Relaxed structures from a DFT study of RuF4 adsorbed on Ru(0001)

They can include metastable forms and reference structures, such as a clean host or a free molecule. Learned potentials proposed many of the starting structures, and made any amorphous part.

A slab (F4Ru65), relaxed in rev-vdW-DF2 with the first 32 atoms held:
69
Lattice="10.8425 0 0 -5.4212 9.3898 0 0 0 22.5" pbc="T T F"
Ru 0 1.565 6
Ru 2.711 1.565 6
Ru 5.421 1.565 6
Ru 8.132 1.565 6
Ru -1.355 3.912 6
Ru 1.355 3.912 6
Ru 4.066 3.912 6
Ru 6.777 3.912 6
Ru -2.711 6.26 6
Ru 0 6.26 6
Ru 2.711 6.26 6
Ru 5.421 6.26 6
Ru -4.066 8.607 6
Ru -1.355 8.607 6
Ru 1.355 8.607 6
Ru 4.066 8.607 6
Ru 1.355 0.783 8.138
Ru 4.066 0.783 8.138
Ru 6.777 0.783 8.138
Ru 9.487 0.783 8.138
Ru 0 3.13 8.138
Ru 2.711 3.13 8.138
Ru 5.421 3.13 8.138
Ru 8.132 3.13 8.138
Ru -1.355 5.477 8.138
Ru 1.355 5.477 8.138
Ru 4.066 5.477 8.138
Ru 6.777 5.477 8.138
Ru -2.711 7.825 8.138
Ru 0 7.825 8.138
Ru 2.711 7.825 8.138
Ru 5.421 7.825 8.138
Ru -1.349 3.913 10.246
Ru 1.358 8.602 10.246
Ru -0.005 1.561 10.279
Ru 2.715 1.56 10.273
Ru 5.434 1.564 10.292
Ru 8.13 1.566 10.302
Ru 1.364 3.907 10.272
Ru 4.069 3.91 10.274
Ru 6.784 3.902 10.292
Ru -2.711 6.255 10.261
Ru -0.002 6.261 10.272
Ru 2.719 6.255 10.272
Ru 5.428 6.258 10.273
Ru -4.064 8.606 10.261
Ru -1.351 8.61 10.261
Ru 4.067 8.614 10.279
Ru 1.364 0.776 12.324
Ru 4.021 0.761 12.322
Ru 2.692 3.127 12.324
Ru 0.044 3.156 12.317
Ru -1.342 5.481 12.306
Ru 1.349 5.481 12.322
Ru 4.059 5.495 12.324
Ru 6.772 5.527 12.322
Ru -2.724 7.833 12.325
Ru 0.004 7.812 12.306
Ru 2.71 7.774 12.317
Ru 5.432 7.821 12.325
Ru 6.707 0.717 12.4
Ru 9.518 0.765 12.385
Ru 5.397 3.144 12.379
Ru 8.153 3.223 12.4
Ru 7.481 1.941 14.438
F 6.471 0.225 14.505
F 9.235 0.932 14.502
F 5.723 2.952 14.503
F 8.464 3.672 14.505

A slab (F4Ru65), relaxed in rev-vdW-DF2 with the first 32 atoms held:
69
Lattice="10.8425 0 0 -5.4212 9.3898 0 0 0 22.5" pbc="T T F"
Ru 0 1.565 6
Ru 2.711 1.565 6
Ru 5.421 1.565 6
Ru 8.132 1.565 6
Ru -1.355 3.912 6
Ru 1.355 3.912 6
Ru 4.066 3.912 6
Ru 6.777 3.912 6
Ru -2.711 6.26 6
Ru 0 6.26 6
Ru 2.711 6.26 6
Ru 5.421 6.26 6
Ru -4.066 8.607 6
Ru -1.355 8.607 6
Ru 1.355 8.607 6
Ru 4.066 8.607 6
Ru 1.355 0.783 8.138
Ru 4.066 0.783 8.138
Ru 6.777 0.783 8.138
Ru 9.487 0.783 8.138
Ru 0 3.13 8.138
Ru 2.711 3.13 8.138
Ru 5.421 3.13 8.138
Ru 8.132 3.13 8.138
Ru -1.355 5.477 8.138
Ru 1.355 5.477 8.138
Ru 4.066 5.477 8.138
Ru 6.777 5.477 8.138
Ru -2.711 7.825 8.138
Ru 0 7.825 8.138
Ru 2.711 7.825 8.138
Ru 5.421 7.825 8.138
Ru 5.43 6.241 10.232
Ru -4.045 8.609 10.232
Ru 4.052 8.616 10.242
Ru 0.001 1.564 10.282
Ru 2.719 1.563 10.272
Ru 5.429 1.561 10.282
Ru 8.145 1.565 10.287
Ru -1.354 3.913 10.274
Ru 1.362 3.909 10.274
Ru 4.072 3.906 10.271
Ru 6.792 3.904 10.282
Ru -2.707 6.258 10.301
Ru 0.001 6.259 10.274
Ru 2.712 6.26 10.282
Ru -1.341 8.598 10.282
Ru 1.362 8.596 10.287
Ru 5.424 7.823 12.242
Ru 1.378 0.82 12.309
Ru 4.1 0.794 12.328
Ru 6.764 0.79 12.332
Ru 2.719 3.125 12.324
Ru 5.428 3.095 12.327
Ru 8.139 3.13 12.338
Ru 0.006 3.165 12.333
Ru 4.045 5.439 12.308
Ru -1.334 5.466 12.344
Ru 1.328 5.455 12.333
Ru 0.004 7.819 12.338
Ru 9.511 0.802 12.379
Ru 6.758 5.457 12.375
Ru 2.707 7.795 12.379
Ru -2.702 7.851 12.374
F 10.204 0.355 14.436
F 6.11 5.878 14.444
F 3.441 7.419 14.437
F -3.391 8.204 14.444
Ru 5.448 7.811 14.468

A slab (F4Ru65), relaxed in rev-vdW-DF2 with the first 32 atoms held:
69
Lattice="10.8425 0 0 -5.4212 9.3898 0 0 0 22.5" pbc="T T F"
Ru 0 1.565 6
Ru 2.711 1.565 6
Ru 5.421 1.565 6
Ru 8.132 1.565 6
Ru -1.355 3.912 6
Ru 1.355 3.912 6
Ru 4.066 3.912 6
Ru 6.777 3.912 6
Ru -2.711 6.26 6
Ru 0 6.26 6
Ru 2.711 6.26 6
Ru 5.421 6.26 6
Ru -4.066 8.607 6
Ru -1.355 8.607 6
Ru 1.355 8.607 6
Ru 4.066 8.607 6
Ru 1.355 0.783 8.138
Ru 4.066 0.783 8.138
Ru 6.777 0.783 8.138
Ru 9.487 0.783 8.138
Ru 0 3.13 8.138
Ru 2.711 3.13 8.138
Ru 5.421 3.13 8.138
Ru 8.132 3.13 8.138
Ru -1.355 5.477 8.138
Ru 1.355 5.477 8.138
Ru 4.066 5.477 8.138
Ru 6.777 5.477 8.138
Ru -2.711 7.825 8.138
Ru 0 7.825 8.138
Ru 2.711 7.825 8.138
Ru 5.421 7.825 8.138
Ru 5.425 1.54 10.248
Ru 6.8 3.922 10.248
Ru 0.011 1.563 10.263
Ru 2.723 1.564 10.295
Ru 8.14 1.561 10.265
Ru -1.347 3.906 10.269
Ru 1.37 3.908 10.274
Ru 4.061 3.915 10.268
Ru 2.722 6.249 10.274
Ru -2.707 6.267 10.29
Ru 0.002 6.259 10.279
Ru 5.428 6.25 10.295
Ru -4.059 8.603 10.283
Ru -1.359 8.601 10.29
Ru 1.365 8.603 10.269
Ru 4.073 8.599 10.263
Ru 1.334 0.77 12.329
Ru 6.794 0.794 12.311
Ru 9.5 0.775 12.326
Ru -0.009 3.135 12.319
Ru 5.512 3.078 12.259
Ru 8.13 3.109 12.311
Ru -1.344 5.47 12.326
Ru 1.296 5.512 12.326
Ru -2.715 7.827 12.342
Ru 0.013 7.819 12.326
Ru 2.702 7.83 12.318
Ru 5.422 7.85 12.329
Ru 4.09 0.782 12.385
Ru 2.637 3.102 12.404
Ru 6.788 5.457 12.385
Ru 4.053 5.556 12.403
Ru 4.384 3.731 14.338
F 4.554 1.665 14.42
F 6.257 4.617 14.42
F 2.473 3.167 14.519
F 3.915 5.666 14.519

A slab (F4Ru65), relaxed in rev-vdW-DF2 with the first 32 atoms held:
69
Lattice="10.8425 0 0 -5.4212 9.3898 0 0 0 22.5" pbc="T T F"
Ru 0 1.565 6
Ru 2.711 1.565 6
Ru 5.421 1.565 6
Ru 8.132 1.565 6
Ru -1.355 3.912 6
Ru 1.355 3.912 6
Ru 4.066 3.912 6
Ru 6.777 3.912 6
Ru -2.711 6.26 6
Ru 0 6.26 6
Ru 2.711 6.26 6
Ru 5.421 6.26 6
Ru -4.066 8.607 6
Ru -1.355 8.607 6
Ru 1.355 8.607 6
Ru 4.066 8.607 6
Ru 1.355 0.783 8.138
Ru 4.066 0.783 8.138
Ru 6.777 0.783 8.138
Ru 9.487 0.783 8.138
Ru 0 3.13 8.138
Ru 2.711 3.13 8.138
Ru 5.421 3.13 8.138
Ru 8.132 3.13 8.138
Ru -1.355 5.477 8.138
Ru 1.355 5.477 8.138
Ru 4.066 5.477 8.138
Ru 6.777 5.477 8.138
Ru -2.711 7.825 8.138
Ru 0 7.825 8.138
Ru 2.711 7.825 8.138
Ru 5.421 7.825 8.138
Ru 8.139 1.547 10.274
Ru 0.008 1.558 10.271
Ru 2.718 1.559 10.267
Ru 5.433 1.561 10.281
Ru -1.347 3.912 10.274
Ru 1.358 3.911 10.271
Ru 4.077 3.913 10.25
Ru 6.78 3.902 10.269
Ru -2.702 6.254 10.277
Ru 0.012 6.262 10.262
Ru 2.724 6.26 10.273
Ru 5.416 6.267 10.257
Ru -4.053 8.597 10.286
Ru -1.358 8.6 10.283
Ru 1.363 8.611 10.28
Ru 4.072 8.612 10.277
Ru 1.348 0.781 12.327
Ru 4.074 0.776 12.322
Ru 6.777 0.767 12.327
Ru 9.502 0.776 12.331
Ru 0.014 3.131 12.326
Ru 2.695 3.112 12.315
Ru 5.382 3.156 12.345
Ru 1.34 5.487 12.325
Ru 6.722 5.455 12.342
Ru 0.045 7.85 12.329
Ru 2.711 7.823 12.326
Ru 5.389 7.858 12.329
Ru 8.145 3.124 12.356
Ru -1.227 5.429 12.383
Ru 4.089 5.457 12.355
Ru -2.701 7.888 12.396
F 4.617 4.232 14.053
Ru -2.702 5.821 14.242
F 8.115 3.736 14.352
F -2.7 7.808 14.496
F -2.705 5.633 16.104
